Relaxed structures from a DFT study of these cases:
- the reaction O-H* + RuO4 → O-RuO3(OH)* at a full inhibitor layer of methanesulfonic acid (bound by MeSO3H + OH* → CH3SO3* + H2O; 3.4 per nm²), less one molecule per cell, on amorphous SiO2 with 4.1 OH per nm²
- RuO4 adsorbed on a full inhibitor layer of methanesulfonic acid (bound by MeSO3H + OH* → CH3SO3* + H2O; 3.4 per nm²), less one molecule per cell, on amorphous SiO2 with 4.1 OH per nm²
- the reaction [CH2O3S]H* + RuO4 → [CH2O3S]ORuO2(OH)* at a full inhibitor layer of methanesulfonic acid (bound by MeSO3H + OH* → CH3SO3* + H2O; 3.4 per nm²), less one molecule per cell, on amorphous SiO2 with 4.1 OH per nm²
- the reaction O-H* + RuO4 → O-RuO3(OH)* at a full inhibitor layer of methanesulfonic acid (bound by MeSO3H + OH* → CH3SO3* + H2O; 3.4 per nm²) on amorphous SiO2 with 4.1 OH per nm²
- the reaction [CH2O3S]H* + RuO4 → [CH2O3S]ORuO2(OH)* at a full inhibitor layer of methanesulfonic acid (bound by MeSO3H + OH* → CH3SO3* + H2O; 3.4 per nm²) on amorphous SiO2 with 4.1 OH per nm²
- RuO4 adsorbed on a full inhibitor layer of methanesulfonic acid (bound by MeSO3H + OH* → CH3SO3* + H2O; 3.4 per nm²) on amorphous SiO2 with 4.1 OH per nm²

They can include metastable forms and reference structures, such as a clean host or a free molecule. Learned potentials proposed many of the starting structures, and made any amorphous part.

A slab (C4H20O72RuS4Si29), relaxed in r2SCAN+rVV10 with the first 34 atoms held:
130
Lattice="12.0481 0 0 -0.1842 12.0409 0 0 0 27.5" pbc="T T F"
H 6.495 8.504 6
H 1.397 2.37 6.221
H 5.891 4.253 6.189
H 11.44 11.547 6.235
O 0.269 11.591 6.618
O 0.771 2.226 6.933
O 8.161 3.645 7.092
H 10.633 4.226 7.212
Si 6.606 3.958 7.436
Si 6.571 8.685 7.449
Si 0.771 0.764 7.654
O 7.192 10.182 7.743
H 2.94 4.14 7.884
Si 9.444 3.98 8.027
O 5.941 2.668 8.148
O 7.549 7.546 8.092
O 5.076 8.57 8.086
O 2.237 0.405 8.21
O 6.488 5.182 8.481
O 9.145 0.083 8.704
O 11.695 0.874 8.784
O 9.067 5.368 8.81
O 3.884 10.753 8.875
O 9.703 2.679 8.951
Si 7.654 6.183 8.968
Si 7.948 10.878 9
Si 3.326 0.06 9.347
Si 10.2 1.178 9.301
Si 4.285 9.267 9.312
O 8.806 9.659 9.647
O 2.968 8.441 9.835
O 6.863 11.426 10.101
O 5.329 9.28 10.562
O 2.308 11.819 10.685
Si 3.01 4.297 9.33
O 3.011 5.893 9.463
O 4.467 1.165 9.656
Si 5.355 2.514 9.656
O 4.379 3.747 9.989
O 1.802 3.6 10.158
O 7.334 6.432 10.531
Si 2.856 7.023 10.573
O 6.537 2.623 10.766
O 10.345 1.108 10.904
Si 9.202 9.476 11.215
O 1.412 6.803 11.282
O 10.688 10.005 11.483
O 11.726 3.299 11.55
O 4.139 7.026 11.581
Si 1.296 3.317 11.673
O 9.027 7.958 11.738
Si 7.099 11.477 11.718
O 9.029 3.178 11.761
Si 10.45 2.382 11.911
Si 4.976 8.399 11.915
Si 7.594 2.439 11.973
Si 7.687 7.079 11.963
Si 2.004 0.282 12.141
O 7.936 0.866 12.064
O 8.172 10.349 12.086
O 1.947 1.921 12.217
O 0.321 11.804 12.37
O 6.416 7.947 12.49
O 1.696 4.585 12.646
Si 1.168 6.132 12.738
O 5.868 11.294 12.749
Si 11.405 10.6 12.805
O 3.988 9.239 12.867
O 7.983 5.952 13.084
O 2.757 11.602 13.247
O 11.686 6.144 13.31
O 10.745 1.841 13.398
O 7.023 2.825 13.445
O 0.203 9.343 13.368
O 1.909 7.18 13.748
O 10.295 11.263 13.81
H 5.281 5.726 13.854
Si 3.367 10.273 13.958
Si 10.221 0.71 14.407
Si 1.122 8.493 14.394
Si 5.945 11.315 14.413
Si 8.574 5.623 14.541
O 9.191 4.141 14.567
O 8.718 1.115 14.809
Si 7.317 1.925 14.779
O 6.166 0.815 14.878
C 4.915 5.769 14.879
H 3.99 6.344 14.924
Si 11.319 6.479 14.869
O 2.294 9.475 14.88
O 4.555 10.702 14.941
O 9.729 6.676 15.003
O 7.215 10.514 14.984
H 7.068 9.569 15.156
H 4.778 4.771 15.292
O 6.354 7.908 15.329
H 9.609 3.873 15.415
O 0.072 7.776 15.415
O 11.871 5.14 15.684
O 7.38 5.72 15.68
O 11.123 0.859 15.781
S 6.093 6.608 15.882
O 7.163 2.925 16.075
O -0.03 10.729 16.138
O 2.805 0.544 16.296
H 1.004 2.837 16.508
H 9.23 10.773 16.564
S 11.341 11.779 16.839
O 10.385 3.681 16.933
S 11.546 4.528 17.111
C 0.917 3.526 17.345
O 5.728 6.488 17.254
H 1.785 4.176 17.434
C 9.773 11.213 17.401
S 6.685 2.483 17.542
O 5.255 2.546 17.56
H 9.404 0.013 17.818
O 4.733 11.615 17.778
Ru 3.09 11.965 17.796
O 0.153 0.437 17.887
O 7.358 1.262 17.871
O 11.474 5.574 18.076
O 2.265 10.534 18.105
H 6.872 4.733 18.182
H 9.975 10.459 18.161
H 0.755 2.963 18.264
H 8.428 3.829 18.326
C 7.352 3.804 18.483
O 2.953 1.04 19.015
H 7.115 3.57 19.52

A slab (C4H20O72RuS4Si29), relaxed in r2SCAN+rVV10 with the first 34 atoms held:
130
Lattice="12.0481 0 0 -0.1842 12.0409 0 0 0 27.5" pbc="T T F"
H 6.495 8.504 6
H 1.397 2.37 6.221
H 5.891 4.253 6.189
H 11.44 11.547 6.235
O 0.269 11.591 6.618
O 0.771 2.226 6.933
O 8.161 3.645 7.092
H 10.633 4.226 7.212
Si 6.606 3.958 7.436
Si 6.571 8.685 7.449
Si 0.771 0.764 7.654
O 7.192 10.182 7.743
H 2.94 4.14 7.884
Si 9.444 3.98 8.027
O 5.941 2.668 8.148
O 7.549 7.546 8.092
O 5.076 8.57 8.086
O 2.237 0.405 8.21
O 6.488 5.182 8.481
O 9.145 0.083 8.704
O 11.695 0.874 8.784
O 9.067 5.368 8.81
O 3.884 10.753 8.875
O 9.703 2.679 8.951
Si 7.654 6.183 8.968
Si 7.948 10.878 9
Si 3.326 0.06 9.347
Si 10.2 1.178 9.301
Si 4.285 9.267 9.312
O 8.806 9.659 9.647
O 2.968 8.441 9.835
O 6.863 11.426 10.101
O 5.329 9.28 10.562
O 2.308 11.819 10.685
Si 3.01 4.298 9.33
O 3.014 5.894 9.461
O 4.468 1.164 9.657
Si 5.356 2.515 9.657
O 4.378 3.746 9.99
O 1.8 3.603 10.158
O 7.334 6.433 10.532
Si 2.857 7.023 10.573
O 6.538 2.625 10.765
O 10.345 1.108 10.905
Si 9.202 9.476 11.215
O 1.413 6.801 11.281
O 10.689 10.005 11.482
O 11.727 3.298 11.551
O 4.14 7.026 11.582
Si 1.296 3.318 11.674
O 9.028 7.958 11.738
Si 7.099 11.478 11.718
O 9.03 3.179 11.76
Si 10.45 2.382 11.912
Si 4.977 8.4 11.916
Si 7.594 2.441 11.973
Si 7.686 7.079 11.964
Si 2.004 0.283 12.141
O 7.935 0.868 12.063
O 8.173 10.35 12.087
O 1.95 1.922 12.217
O 0.32 11.807 12.369
O 6.416 7.948 12.492
O 1.696 4.585 12.649
Si 1.168 6.133 12.739
Si 11.406 10.6 12.805
O 5.869 11.295 12.75
O 3.988 9.241 12.867
O 7.983 5.951 13.083
O 2.756 11.603 13.249
O 11.685 6.146 13.308
O 10.746 1.839 13.399
O 7.023 2.827 13.445
O 0.208 9.346 13.366
O 1.91 7.182 13.747
O 10.297 11.261 13.813
H 5.223 5.744 13.92
Si 3.368 10.274 13.959
Si 10.22 0.708 14.408
Si 1.124 8.494 14.394
Si 5.945 11.318 14.414
Si 8.577 5.622 14.541
O 9.198 4.142 14.566
O 8.715 1.112 14.806
Si 7.316 1.927 14.779
O 6.161 0.819 14.876
Si 11.32 6.481 14.868
O 2.297 9.474 14.882
O 4.556 10.703 14.942
C 4.898 5.789 14.958
H 3.978 6.368 15.04
O 9.729 6.679 15.002
O 7.216 10.519 14.987
H 7.07 9.575 15.161
O 6.378 7.912 15.336
H 9.611 3.876 15.416
H 4.773 4.791 15.378
O 0.071 7.779 15.414
O 11.874 5.144 15.681
O 7.384 5.713 15.682
O 11.117 0.859 15.786
S 6.117 6.623 15.915
O 7.167 2.924 16.076
O -0.019 10.736 16.14
O 2.796 0.539 16.305
H 0.97 2.809 16.462
H 9.242 10.746 16.55
S 11.339 11.775 16.842
O 10.381 3.703 16.943
S 11.561 4.525 17.11
C 0.916 3.493 17.307
O 5.794 6.526 17.299
H 1.8 4.123 17.383
C 9.773 11.193 17.392
S 6.685 2.478 17.542
O 5.255 2.556 17.559
O 4.724 11.616 17.789
Ru 3.083 11.972 17.809
H 9.205 12.027 17.802
O 0.138 0.434 17.898
O 7.345 1.248 17.862
O 11.528 5.563 18.085
O 2.254 10.546 18.136
H 0.761 2.925 18.223
H 6.897 4.722 18.2
H 9.978 10.442 18.154
H 8.442 3.801 18.335
C 7.366 3.786 18.493
O 2.955 1.061 19.019
H 7.127 3.545 19.528

A slab (C4H20O68S4Si29), relaxed in r2SCAN+rVV10 with the first 34 atoms held:
125
Lattice="12.0481 0 0 -0.1842 12.0409 0 0 0 27.5" pbc="T T F"
H 6.495 8.504 6
H 1.397 2.37 6.221
H 5.891 4.253 6.189
H 11.44 11.547 6.235
O 0.269 11.591 6.618
O 0.771 2.226 6.933
O 8.161 3.645 7.092
H 10.633 4.226 7.212
Si 6.606 3.958 7.436
Si 6.571 8.685 7.449
Si 0.771 0.764 7.654
O 7.192 10.182 7.743
H 2.94 4.14 7.884
Si 9.444 3.98 8.027
O 5.941 2.668 8.148
O 7.549 7.546 8.092
O 5.076 8.57 8.086
O 2.237 0.405 8.21
O 6.488 5.182 8.481
O 9.145 0.083 8.704
O 11.695 0.874 8.784
O 9.067 5.368 8.81
O 3.884 10.753 8.875
O 9.703 2.679 8.951
Si 7.654 6.183 8.968
Si 7.948 10.878 9
Si 3.326 0.06 9.347
Si 10.2 1.178 9.301
Si 4.285 9.267 9.312
O 8.806 9.659 9.647
O 2.968 8.441 9.835
O 6.863 11.426 10.101
O 5.329 9.28 10.562
O 2.308 11.819 10.685
Si 3.013 4.298 9.331
O 3.016 5.893 9.466
O 4.467 1.165 9.657
Si 5.356 2.514 9.656
O 4.381 3.747 9.99
O 1.804 3.601 10.158
O 7.331 6.433 10.53
Si 2.856 7.024 10.575
O 6.54 2.623 10.764
O 10.344 1.105 10.904
Si 9.198 9.475 11.216
O 1.41 6.8 11.279
O 11.726 3.296 11.545
O 10.684 10.004 11.485
O 4.135 7.031 11.588
Si 1.295 3.317 11.672
O 9.023 7.957 11.739
Si 7.097 11.478 11.717
O 9.032 3.178 11.76
Si 10.451 2.38 11.91
Si 4.974 8.405 11.919
Si 7.596 2.44 11.972
Si 7.682 7.079 11.963
Si 1.999 0.281 12.139
O 7.934 0.866 12.066
O 8.17 10.35 12.088
O 1.946 1.921 12.218
O 0.313 11.809 12.358
O 6.415 7.95 12.491
O 1.69 4.584 12.647
Si 1.162 6.131 12.736
O 5.861 11.294 12.741
Si 11.404 10.602 12.802
O 3.991 9.248 12.872
O 7.973 5.951 13.082
O 11.679 6.146 13.304
O 2.738 11.602 13.258
O 10.75 1.841 13.397
O 7.031 2.833 13.443
O 0.21 9.35 13.362
O 1.903 7.177 13.746
O 10.304 11.263 13.82
H 5.282 5.681 13.856
Si 3.364 10.275 13.967
Si 10.228 0.713 14.412
Si 1.122 8.493 14.389
Si 5.936 11.319 14.405
Si 8.564 5.63 14.542
O 9.185 4.15 14.578
O 8.723 1.116 14.808
Si 7.323 1.929 14.775
O 6.173 0.819 14.86
C 4.913 5.708 14.881
H 3.971 6.254 14.925
Si 11.308 6.489 14.861
O 2.295 9.467 14.882
O 4.542 10.73 14.946
O 9.718 6.69 14.991
O 7.197 10.499 14.974
H 7.032 9.558 15.149
H 4.808 4.705 15.293
O 6.279 7.893 15.338
H 9.591 3.892 15.434
O 0.062 7.785 15.407
O 11.854 5.156 15.685
O 7.377 5.736 15.685
O 11.126 0.868 15.787
S 6.062 6.583 15.888
O 7.165 2.917 16.077
O 0.027 10.771 16.177
H 0.917 2.826 16.459
H 9.278 10.701 16.479
S 11.336 11.79 16.86
O 10.345 3.746 16.962
S 11.537 4.552 17.117
C 0.876 3.501 17.311
O 5.702 6.447 17.259
C 9.759 11.168 17.339
H 1.77 4.116 17.391
S 6.595 2.474 17.516
O 5.177 2.639 17.481
H 9.152 11.987 17.722
O 7.167 1.199 17.836
O 0.072 0.459 17.941
O 11.525 5.595 18.089
H 9.947 10.426 18.115
H 0.71 2.924 18.219
H 6.908 4.688 18.218
H 8.401 3.69 18.382
C 7.322 3.725 18.51
H 7.042 3.483 19.534

A slab (C4H20O72RuS4Si29), relaxed in r2SCAN+rVV10 with the first 34 atoms held:
130
Lattice="12.0481 0 0 -0.1842 12.0409 0 0 0 27.5" pbc="T T F"
H 6.495 8.504 6
H 1.397 2.37 6.221
H 5.891 4.253 6.189
H 11.44 11.547 6.235
O 0.269 11.591 6.618
O 0.771 2.226 6.933
O 8.161 3.645 7.092
H 10.633 4.226 7.212
Si 6.606 3.958 7.436
Si 6.571 8.685 7.449
Si 0.771 0.764 7.654
O 7.192 10.182 7.743
H 2.94 4.14 7.884
Si 9.444 3.98 8.027
O 5.941 2.668 8.148
O 7.549 7.546 8.092
O 5.076 8.57 8.086
O 2.237 0.405 8.21
O 6.488 5.182 8.481
O 9.145 0.083 8.704
O 11.695 0.874 8.784
O 9.067 5.368 8.81
O 3.884 10.753 8.875
O 9.703 2.679 8.951
Si 7.654 6.183 8.968
Si 7.948 10.878 9
Si 3.326 0.06 9.347
Si 10.2 1.178 9.301
Si 4.285 9.267 9.312
O 8.806 9.659 9.647
O 2.968 8.441 9.835
O 6.863 11.426 10.101
O 5.329 9.28 10.562
O 2.308 11.819 10.685
Si 3.008 4.296 9.33
O 3.016 5.893 9.46
O 4.471 1.163 9.656
Si 5.354 2.516 9.654
O 4.374 3.744 9.99
O 1.795 3.604 10.154
O 7.343 6.43 10.533
Si 2.854 7.022 10.57
O 6.549 2.639 10.747
O 10.336 1.104 10.907
Si 9.184 9.479 11.22
O 1.404 6.794 11.269
O 10.665 10.014 11.497
O 11.736 3.279 11.567
O 4.13 7.031 11.585
Si 1.306 3.311 11.674
Si 7.084 11.491 11.719
O 9.043 3.181 11.76
O 9.015 7.965 11.756
Si 10.454 2.37 11.923
Si 4.977 8.399 11.922
Si 7.597 2.462 11.961
Si 7.684 7.064 11.974
Si 1.996 0.289 12.132
O 7.915 0.882 12.063
O 8.158 10.359 12.098
O 1.973 1.926 12.215
O 0.293 11.842 12.289
O 6.411 7.928 12.495
O 1.707 4.582 12.642
Si 1.17 6.121 12.727
O 5.837 11.313 12.73
Si 11.411 10.644 12.784
O 4.008 9.228 12.904
O 7.986 5.927 13.084
O 2.74 11.57 13.209
O 11.698 6.132 13.321
O 0.234 9.4 13.344
O 10.73 1.835 13.419
O 7.025 2.888 13.419
O 1.912 7.185 13.722
O 10.317 11.287 13.83
H 5.217 5.865 13.954
Si 3.356 10.278 13.964
Si 1.132 8.499 14.342
Si 10.17 0.725 14.435
Si 5.877 11.404 14.391
Si 8.568 5.594 14.547
H 8.794 9.742 14.533
O 9.182 4.108 14.612
O 6.059 0.924 14.798
O 8.652 1.125 14.768
Si 7.271 1.973 14.752
Si 11.313 6.505 14.868
O 2.291 9.462 14.892
O 7.188 10.655 14.915
O 4.509 10.778 14.948
C 4.888 5.956 14.988
O 9.726 6.638 14.989
H 4.026 6.621 15.051
O 1.024 0.039 15.19
O 9.055 9.279 15.348
H 4.672 4.984 15.431
O 0.055 7.833 15.371
O 6.528 7.96 15.367
H 9.603 3.873 15.465
O 7.364 5.686 15.68
O 11.887 5.226 15.762
O 10.887 0.837 15.921
S 6.172 6.683 15.943
O 7.184 2.91 16.091
S 0.244 0.263 16.376
H 11.123 10.162 16.354
Ru 7.763 9.836 16.657
O 10.442 3.768 17.055
O 6.15 10.012 17.109
C 11.666 10.758 17.088
O 5.025 3.326 17.159
S 11.408 4.827 17.226
H 1.2 3.369 17.254
O 5.859 6.609 17.33
O 8.523 11.179 17.317
O 0.736 1.135 17.391
S 6.295 2.711 17.41
H 0.552 10.273 17.367
O 8.293 8.517 17.562
O 6.361 1.341 17.81
C 0.853 4.187 17.88
H 1.57 5.002 17.937
O 11.011 6.009 17.924
H 11.051 10.947 17.964
H 7.212 4.735 18.169
H 8.256 3.314 18.535
C 7.24 3.704 18.511
H 0.614 3.809 18.873
H 6.762 3.611 19.484

A slab (C4H20O72RuS4Si29), relaxed in r2SCAN+rVV10 with the first 34 atoms held:
130
Lattice="12.0481 0 0 -0.1842 12.0409 0 0 0 27.5" pbc="T T F"
H 6.495 8.504 6
H 1.397 2.37 6.221
H 5.891 4.253 6.189
H 11.44 11.547 6.235
O 0.269 11.591 6.618
O 0.771 2.226 6.933
O 8.161 3.645 7.092
H 10.633 4.226 7.212
Si 6.606 3.958 7.436
Si 6.571 8.685 7.449
Si 0.771 0.764 7.654
O 7.192 10.182 7.743
H 2.94 4.14 7.884
Si 9.444 3.98 8.027
O 5.941 2.668 8.148
O 7.549 7.546 8.092
O 5.076 8.57 8.086
O 2.237 0.405 8.21
O 6.488 5.182 8.481
O 9.145 0.083 8.704
O 11.695 0.874 8.784
O 9.067 5.368 8.81
O 3.884 10.753 8.875
O 9.703 2.679 8.951
Si 7.654 6.183 8.968
Si 7.948 10.878 9
Si 3.326 0.06 9.347
Si 10.2 1.178 9.301
Si 4.285 9.267 9.312
O 8.806 9.659 9.647
O 2.968 8.441 9.835
O 6.863 11.426 10.101
O 5.329 9.28 10.562
O 2.308 11.819 10.685
Si 3.007 4.297 9.329
O 3.015 5.894 9.46
O 4.471 1.164 9.656
Si 5.354 2.516 9.654
O 4.373 3.744 9.99
O 1.795 3.606 10.155
O 7.339 6.435 10.532
Si 2.854 7.023 10.571
O 6.547 2.641 10.749
O 10.334 1.103 10.906
Si 9.186 9.478 11.22
O 1.405 6.796 11.272
O 10.668 10.011 11.495
O 11.735 3.278 11.565
O 4.13 7.031 11.585
Si 1.304 3.312 11.674
Si 7.086 11.491 11.718
O 9.042 3.182 11.76
O 9.012 7.966 11.758
Si 10.453 2.37 11.922
Si 4.975 8.401 11.921
Si 7.595 2.463 11.962
Si 7.68 7.065 11.974
Si 1.996 0.29 12.132
O 7.912 0.883 12.064
O 8.163 10.362 12.097
O 1.973 1.927 12.215
O 0.293 11.845 12.289
O 6.408 7.93 12.501
O 1.7 4.583 12.644
Si 1.167 6.123 12.729
O 5.842 11.305 12.732
Si 11.413 10.644 12.782
O 4.003 9.229 12.9
O 7.979 5.924 13.08
O 2.739 11.573 13.212
O 11.692 6.14 13.319
O 0.241 9.401 13.338
O 10.731 1.833 13.417
O 7.026 2.888 13.422
O 1.91 7.183 13.727
O 10.317 11.284 13.827
H 5.164 5.963 14.017
Si 3.356 10.279 13.963
Si 1.132 8.501 14.341
Si 10.171 0.723 14.432
Si 5.884 11.398 14.392
Si 8.565 5.599 14.543
O 9.19 4.117 14.612
H 8.838 9.754 14.606
O 6.061 0.919 14.796
O 8.653 1.125 14.766
Si 7.271 1.97 14.752
Si 11.302 6.518 14.862
O 2.295 9.46 14.892
O 7.196 10.651 14.921
O 4.513 10.772 14.946
O 9.713 6.659 14.974
C 4.875 6.034 15.064
H 4.034 6.717 15.178
O 0.827 12.029 15.201
O 0.048 7.843 15.368
O 6.59 7.979 15.419
O 9.087 9.331 15.445
H 9.601 3.883 15.469
H 4.652 5.055 15.489
O 7.36 5.676 15.677
O 11.866 5.237 15.759
O 10.89 0.841 15.917
S 6.209 6.706 15.989
O 7.184 2.905 16.093
S 0.242 0.265 16.382
H 11.113 10.168 16.437
Ru 7.751 9.902 16.703
O 10.43 3.792 17.075
O 6.125 10.06 17.115
O 5.029 3.341 17.161
S 11.399 4.852 17.23
C 11.646 10.795 17.153
H 1.186 3.39 17.255
O 8.468 11.283 17.333
O 0.755 1.166 17.362
S 6.291 2.709 17.409
O 5.934 6.625 17.384
H 0.525 10.319 17.471
O 8.291 8.627 17.661
O 6.339 1.336 17.801
C 0.848 4.215 17.876
H 1.569 5.029 17.917
O 11.008 6.04 17.921
H 11.017 11.026 18.009
H 7.212 4.72 18.197
H 8.263 3.295 18.525
C 7.246 3.682 18.518
H 0.621 3.849 18.876
H 6.778 3.569 19.495

A slab (C4H20O72RuS4Si29), relaxed in r2SCAN+rVV10 with the first 34 atoms held:
130
Lattice="12.0481 0 0 -0.1842 12.0409 0 0 0 27.5" pbc="T T F"
H 6.495 8.504 6
H 1.397 2.37 6.221
H 5.891 4.253 6.189
H 11.44 11.547 6.235
O 0.269 11.591 6.618
O 0.771 2.226 6.933
O 8.161 3.645 7.092
H 10.633 4.226 7.212
Si 6.606 3.958 7.436
Si 6.571 8.685 7.449
Si 0.771 0.764 7.654
O 7.192 10.182 7.743
H 2.94 4.14 7.884
Si 9.444 3.98 8.027
O 5.941 2.668 8.148
O 7.549 7.546 8.092
O 5.076 8.57 8.086
O 2.237 0.405 8.21
O 6.488 5.182 8.481
O 9.145 0.083 8.704
O 11.695 0.874 8.784
O 9.067 5.368 8.81
O 3.884 10.753 8.875
O 9.703 2.679 8.951
Si 7.654 6.183 8.968
Si 7.948 10.878 9
Si 3.326 0.06 9.347
Si 10.2 1.178 9.301
Si 4.285 9.267 9.312
O 8.806 9.659 9.647
O 2.968 8.441 9.835
O 6.863 11.426 10.101
O 5.329 9.28 10.562
O 2.308 11.819 10.685
Si 3.009 4.292 9.33
O 3.005 5.888 9.456
O 4.467 1.165 9.657
Si 5.356 2.515 9.655
O 4.378 3.746 9.989
O 1.802 3.588 10.157
O 7.333 6.44 10.531
Si 2.854 7.019 10.566
O 6.552 2.628 10.746
O 10.346 1.105 10.906
Si 9.181 9.484 11.223
O 1.409 6.795 11.273
O 10.667 10.013 11.504
O 11.734 3.283 11.568
O 4.136 7.02 11.573
Si 1.304 3.306 11.675
O 9.013 7.969 11.747
Si 7.084 11.497 11.713
O 9.039 3.18 11.772
Si 10.452 2.372 11.922
Si 4.979 8.387 11.908
Si 7.592 2.455 11.968
Si 7.686 7.068 11.972
Si 2.004 0.274 12.144
O 7.935 0.879 12.062
O 8.142 10.354 12.087
O 1.955 1.912 12.224
O 0.316 11.805 12.374
O 6.404 7.921 12.515
O 1.706 4.577 12.64
Si 1.176 6.121 12.73
O 5.818 11.351 12.707
Si 11.394 10.609 12.818
O 4 9.231 12.867
O 8.026 5.935 13.069
O 11.697 6.13 13.309
O 2.748 11.589 13.259
O 10.741 1.823 13.413
O 6.995 2.871 13.417
O 0.199 9.361 13.394
O 1.913 7.176 13.733
O 10.284 11.264 13.836
Si 3.382 10.263 13.958
Si 10.148 0.715 14.409
Si 1.135 8.482 14.383
Si 5.921 11.4 14.369
Si 8.572 5.612 14.544
O 9.145 4.114 14.612
H 4.965 6.778 14.571
O 6.078 0.899 14.833
O 8.653 1.175 14.765
Si 7.252 1.99 14.771
Si 11.339 6.455 14.87
O 2.32 9.447 14.878
O 4.582 10.698 14.93
O 7.272 10.705 14.872
O 9.752 6.632 15.022
H 7.251 9.748 15.065
O 0.08 7.769 15.411
O 7.282 8.144 15.394
H 9.558 3.875 15.472
O 7.326 5.747 15.637
O 11.903 5.121 15.68
C 4.997 6.876 15.655
O 10.957 0.812 15.851
H 4.464 7.769 15.983
O 7.132 2.946 16.091
H 4.619 5.98 16.144
O 0.304 11.003 16.129
S 6.666 7.084 16.157
H 9.185 10.703 16.189
H 0.877 2.73 16.416
S 11.3 11.693 16.814
H 10.362 9.549 16.884
O 5.037 3.848 16.957
O 10.365 3.757 16.986
C 9.877 10.523 17.019
S 11.589 4.516 17.115
S 6.136 3.007 17.336
C 0.892 3.407 17.267
H 1.816 3.979 17.31
O 6.755 7.106 17.577
O 6.551 10.88 17.72
H 9.667 1.013 17.845
O 8.696 1.071 17.835
O 5.858 1.682 17.801
O 11.721 0.315 18.061
H 7.424 4.819 18.097
O 11.647 5.553 18.091
H 0.732 2.848 18.188
O 9.283 10.532 18.264
C 7.171 3.836 18.484
H 8.051 3.217 18.64
Ru 7.742 11.599 18.644
H 6.586 3.928 19.398
O 7.706 11.945 20.281

A slab (C4H20O72RuS4Si29), relaxed in r2SCAN+rVV10 with the first 34 atoms held:
130
Lattice="12.0481 0 0 -0.1842 12.0409 0 0 0 27.5" pbc="T T F"
H 6.495 8.504 6
H 1.397 2.37 6.221
H 5.891 4.253 6.189
H 11.44 11.547 6.235
O 0.269 11.591 6.618
O 0.771 2.226 6.933
O 8.161 3.645 7.092
H 10.633 4.226 7.212
Si 6.606 3.958 7.436
Si 6.571 8.685 7.449
Si 0.771 0.764 7.654
O 7.192 10.182 7.743
H 2.94 4.14 7.884
Si 9.444 3.98 8.027
O 5.941 2.668 8.148
O 7.549 7.546 8.092
O 5.076 8.57 8.086
O 2.237 0.405 8.21
O 6.488 5.182 8.481
O 9.145 0.083 8.704
O 11.695 0.874 8.784
O 9.067 5.368 8.81
O 3.884 10.753 8.875
O 9.703 2.679 8.951
Si 7.654 6.183 8.968
Si 7.948 10.878 9
Si 3.326 0.06 9.347
Si 10.2 1.178 9.301
Si 4.285 9.267 9.312
O 8.806 9.659 9.647
O 2.968 8.441 9.835
O 6.863 11.426 10.101
O 5.329 9.28 10.562
O 2.308 11.819 10.685
Si 3.009 4.292 9.33
O 3.005 5.889 9.457
O 4.467 1.165 9.657
Si 5.356 2.515 9.655
O 4.378 3.746 9.989
O 1.802 3.588 10.157
O 7.333 6.44 10.531
Si 2.853 7.02 10.567
O 6.552 2.628 10.746
O 10.346 1.105 10.906
Si 9.182 9.484 11.223
O 1.409 6.796 11.274
O 10.668 10.014 11.505
O 11.734 3.283 11.567
O 4.136 7.021 11.574
Si 1.304 3.306 11.675
O 9.014 7.969 11.747
Si 7.085 11.497 11.714
O 9.039 3.18 11.771
Si 10.452 2.373 11.921
Si 4.979 8.388 11.908
Si 7.593 2.456 11.968
Si 7.687 7.069 11.972
Si 2.004 0.274 12.144
O 7.935 0.88 12.061
O 8.143 10.355 12.087
O 1.955 1.912 12.224
O 0.317 11.805 12.375
O 6.404 7.921 12.513
O 1.705 4.578 12.64
Si 1.176 6.121 12.731
O 5.82 11.35 12.71
Si 11.394 10.609 12.819
O 4.001 9.232 12.867
O 8.026 5.935 13.068
O 11.697 6.13 13.311
O 2.75 11.59 13.259
O 10.742 1.823 13.412
O 6.995 2.871 13.417
O 0.2 9.361 13.394
O 1.913 7.176 13.734
O 10.285 11.264 13.838
Si 3.384 10.264 13.959
Si 10.149 0.716 14.41
Si 1.135 8.483 14.383
Si 5.924 11.399 14.372
Si 8.572 5.612 14.543
H 4.966 6.733 14.535
O 9.148 4.115 14.611
O 6.08 0.898 14.835
O 8.654 1.177 14.765
Si 7.253 1.991 14.771
Si 11.337 6.458 14.871
O 2.321 9.447 14.878
O 4.584 10.698 14.931
O 7.275 10.705 14.877
O 9.75 6.636 15.021
H 7.252 9.748 15.067
O 0.08 7.771 15.412
O 7.257 8.137 15.376
H 9.559 3.875 15.471
O 7.326 5.742 15.636
C 4.984 6.844 15.618
O 11.898 5.124 15.686
O 10.96 0.819 15.851
H 4.437 7.735 15.929
O 7.128 2.952 16.088
H 4.609 5.95 16.113
S 6.644 7.076 16.138
O 0.305 11.006 16.116
H 9.207 10.696 16.228
H 0.904 2.762 16.481
S 11.32 11.71 16.816
O 5.029 3.833 16.965
O 10.365 3.751 16.988
H 10.387 9.57 16.964
S 11.572 4.537 17.125
C 9.9 10.547 17.065
S 6.141 3.007 17.339
C 0.892 3.456 17.319
H 1.805 4.046 17.366
O 6.715 7.106 17.56
O 6.586 10.905 17.732
O 8.711 1.121 17.801
H 9.682 1.066 17.807
O 5.881 1.68 17.812
O 11.771 0.346 18.048
H 7.398 4.843 18.098
O 11.594 5.59 18.084
H 0.728 2.911 18.248
O 9.307 10.599 18.309
C 7.172 3.851 18.48
H 8.067 3.251 18.622
Ru 7.757 11.669 18.644
H 6.595 3.923 19.402
O 7.895 0.015 20.272
